Relaxed structures from a DFT study of a Si dangling bond (backed by three Si, a centre of the Pb family) near the interface of Si4O5N2 on Si(001)

They can include metastable forms and reference structures, such as a clean host or a free molecule. Learned potentials proposed many of the starting structures, and made any amorphous part.

A reaction's end (H7N22O54Si154, charge -1), relaxed in HSE06:
237
Lattice="11.5491 0 0 0 11.5491 0 -0.5436 -0.5228 28.8671" pbc="T T T"
O 10.913 7.279 0.156
O 3.299 11.318 0.34
O 0.39 11.352 0.322
Si 10.298 11.416 0.521
Si 9.301 3.83 0.568
O 5.148 6.03 0.609
Si 4.941 11.249 0.629
Si 2.197 3.564 0.66
Si 4.573 7.54 0.673
Si 5.179 3.29 0.826
Si 9.474 7.444 0.996
Si 2.274 7.582 1.038
Si 1.843 11.351 1.134
Si 9.566 1.787 1.828
O 5.556 8.075 1.854
Si 5.465 5.236 2.048
Si 1.8 5.52 2.042
Si 9.557 9.572 1.972
Si 5.481 1.46 2.133
Si 1.844 1.829 2.238
Si 9.382 5.511 2.224
Si 5.534 9.665 2.297
Si 1.816 9.422 2.391
Si 7.582 1.717 3.267
Si 11.36 1.857 3.421
Si 7.394 5.596 3.421
Si 11.403 5.553 3.434
Si 7.619 9.647 3.397
Si 3.651 5.559 3.521
Si 11.339 9.45 3.527
Si 3.7 1.722 3.637
Si 3.689 9.566 3.747
Si 7.498 3.643 4.741
Si 7.501 7.603 4.709
Si 7.585 -0.069 4.823
Si 11.357 7.492 4.82
Si 11.366 11.445 4.791
Si 3.703 3.681 4.923
Si 11.381 3.699 4.868
Si 3.699 7.513 4.882
Si 3.643 11.447 5.059
Si 9.409 7.526 6.142
Si 9.479 -0.108 6.198
Si 1.749 3.679 6.243
Si 5.646 3.667 6.223
Si 9.417 3.694 6.169
Si 1.737 7.529 6.194
Si 5.642 7.552 6.188
Si 5.66 11.423 6.226
Si 1.669 11.432 6.261
Si 9.424 5.623 7.545
Si 1.712 9.471 7.54
Si 9.447 9.474 7.513
Si 1.726 1.777 7.619
Si 5.628 1.762 7.6
Si 9.458 1.788 7.578
Si 1.749 5.624 7.583
Si 5.648 5.624 7.555
Si 5.62 9.478 7.555
Si 3.682 1.748 8.928
Si 7.539 1.755 8.948
Si 3.7 5.629 8.922
Si 7.535 5.627 8.945
Si 11.36 5.627 8.931
Si 3.652 9.493 8.876
Si 7.541 9.486 8.911
Si 11.361 9.484 8.907
Si 11.368 1.775 8.966
Si -0.167 -0.166 10.319
Si 3.662 -0.173 10.293
Si 7.526 -0.165 10.322
Si -0.167 3.692 10.301
Si 3.686 3.673 10.267
Si 7.523 3.683 10.272
Si -0.166 7.585 10.274
Si 3.663 7.593 10.259
Si 7.536 7.576 10.275
Si 1.776 3.649 11.648
Si 9.437 3.643 11.611
Si 5.604 3.679 11.629
Si 9.467 7.606 11.621
Si 5.591 7.658 11.606
Si 1.769 -0.173 11.701
Si 5.571 -0.163 11.666
Si 9.457 -0.158 11.678
Si 1.751 7.566 11.663
Si 9.489 5.614 12.832
Si 5.538 5.691 12.841
Si 5.559 1.757 13.02
Si 9.452 1.761 13.043
Si 1.755 5.588 12.961
Si 1.754 1.75 13.082
Si 1.812 9.461 13.101
Si 5.617 9.517 13.11
Si 9.46 9.489 13.067
Si 7.521 5.767 14.03
Si -0.213 5.431 14.25
Si 3.696 5.671 14.304
Si -0.188 1.683 14.447
Si 7.489 1.713 14.367
Si -0.156 9.431 14.411
Si 3.682 1.792 14.464
Si 3.731 9.476 14.547
Si 7.567 9.619 14.502
Si 7.35 3.85 15.274
Si -0.115 7.364 15.519
Si 7.538 7.538 15.576
Si 3.608 3.807 15.738
Si -0.128 -0.236 15.838
Si -0.249 3.591 15.825
Si 3.699 -0.099 15.867
Si 3.744 7.47 15.863
Si 7.638 -0.027 16.044
Si 9.089 3.858 16.742
Si 5.634 4.43 16.772
Si 9.496 7.075 16.765
Si 5.792 6.783 16.937
Si 1.696 6.867 16.914
Si 1.737 0.385 16.99
Si 1.686 4.369 17.053
Si 5.598 -0.067 17.308
N 9.3 5.425 17.413
Si 9.709 -0.04 17.466
H 3.209 1.997 17.694
O 8.329 2.762 17.774
H 3.828 2.416 17.876
O 1.39 7.803 18.232
O 5.364 10.082 18.196
O 6.031 3.892 18.309
N 9.755 7.636 18.404
O 9.466 10.232 18.441
N 5.756 1.268 18.465
O 6.301 6.966 18.494
O 10.233 1.106 18.551
Si 6.935 2.57 18.601
O 1.889 3.796 18.58
Si 9.697 6.015 18.947
Si 1.84 -0.027 19.268
Si 9.389 8.946 19.409
O 11.119 5.459 19.479
Si 4.418 9.951 19.532
N 3.561 -0.09 19.576
O 3.418 8.671 19.57
Si 1.809 8.385 19.671
Si 4.542 1.328 19.756
Si 7.142 7.078 19.875
Si 10.874 1.322 20.043
N 1.039 1.507 19.962
Si 1.903 3.056 20.027
N 7.802 8.679 20.013
N 1.193 10.003 20.021
O 7.421 2.348 20.122
N 8.483 5.939 20.128
N 3.479 2.539 20.552
O 1.351 7.121 20.685
O 10.382 9.036 20.74
O 7.558 -0.291 20.837
Si 0.448 5.72 20.82
O 5.407 9.726 20.797
O 10.619 -0.005 20.922
O 10.139 2.486 20.913
H 6.144 6.858 20.925
O 1.32 4.313 21
Si 7.006 9.756 21.062
Si 7.037 1.202 21.227
Si -0.08 10.197 21.152
N 5.359 1.177 21.323
Si 9.013 5.655 21.728
Si 3.87 1.623 22.042
N 10.744 5.893 22.034
H 2.895 0.531 22.067
O 8.639 4.166 22.227
Si 9.239 2.671 22.265
O 7.969 1.673 22.464
O 8.085 6.687 22.57
O 7.293 9.264 22.596
O 0.555 10.354 22.656
Si 7.212 7.816 23.31
O 5.627 7.425 23.374
O 3.948 2.043 23.625
O 10.144 2.441 23.578
H 1.28 4.783 23.704
Si 10.949 6.173 23.718
O 10.786 7.752 24.09
Si 1.006 10.885 24.14
H 7.074 4.386 24.344
N 0.845 5.465 24.309
O 3.223 8.084 24.348
O 2.505 -0.055 24.362
O 9.64 5.546 24.463
O 0.038 0.538 24.605
Si 4.704 7.512 24.696
Si 3.582 1.048 24.892
Si 10.482 1.657 24.94
N 7.814 7.756 24.918
N 0.879 9.486 25.123
N 7.109 4.959 25.174
Si 8.377 6.102 25.31
O 4.903 0.267 25.417
O 4.606 6.032 25.386
Si 10.908 8.758 25.357
Si 2.189 8.495 25.547
O 9.782 9.905 25.473
O 9.215 0.913 25.625
N 5.367 8.623 25.832
O 11.015 2.76 25.984
Si 1.339 5.545 25.958
Si 7.048 8.836 26.037
N 7.264 10.558 26.038
O 3.046 1.964 26.117
Si 5.739 5.15 26.174
O 1.804 7.07 26.218
Si 8.894 11.014 26.267
O 2.47 4.47 26.389
Si 5.913 -0.081 26.652
O 10.899 7.913 26.73
O 2.948 9.364 26.666
N 5.097 3.683 26.802
N 8.869 6.175 26.934
Si 3.402 3.293 27.006
N -0.007 5.247 26.999
Si 4.443 9.099 27.183
O 6.459 1.299 27.304
Si -0.404 3.607 27.344
O 6.302 6.031 27.428
Si 10.459 6.51 27.42
O 7.444 8.385 27.552
Si 6.065 2.753 27.934
Si 7.631 6.804 27.942
N 5.084 10.54 27.884
O 9.212 11.012 27.861
O 0.704 2.845 28.225
O 4.369 7.898 28.244
O 9.867 3.583 28.299
O 7.419 3.421 28.504
H 1.215 7.285 28.546
N 3.182 2.994 28.722
